Relaxed structures from a DFT study of gaseous Zr(SH)2; name: bis(sulfanyl)zirconium

They can include metastable forms and fragments. An ion may have rearranged or come apart. Learned potentials proposed many of the starting structures.

The neutral form of Zr(SH)2 (2 H, 2 S and 1 Zr atoms, triplet), relaxed in ωB97X-D3(BJ):
5
pbc="F F F"
Zr -0.178 0 0.195
S -0.752 -1.474 -1.632
H -1.854 -1.821 -0.928
S 1.679 1.495 0.589
H 1.105 1.799 1.776

The cation of Zr(SH)2 (2 H, 2 S and 1 Zr atoms, charge +1, doublet), relaxed in ωB97X-D3(BJ):
5
pbc="F F F"
Zr -0.214 0.369 -0.94
S 0.59 -1.581 0.066
H -0.06 -2.329 -0.855
S 0.419 1.992 0.574
H -0.735 1.548 1.155

The anion of Zr(SH)2 (2 H, 2 S and 1 Zr atoms, charge -1, doublet), relaxed in ωB97X-D3(BJ):
5
pbc="F F F"
Zr 0.125 0.025 -0.178
S -0.947 -1.548 -1.709
H -1.663 -1.601 -0.534
S 1.683 1.694 0.699
H 0.802 1.429 1.721
